Relaxed crystal structures

LiAsF6 (R-3), relaxed in HSE06:
{"group": "R-3", "cell": {"a": 5.157, "c": 13.099}, "sites": [["As", "3a", 0, 0, 0], ["Li", "3b", 0, 0, 0.5], ["F", "18f", 0.2323, 0.3024, 0.0763]]}
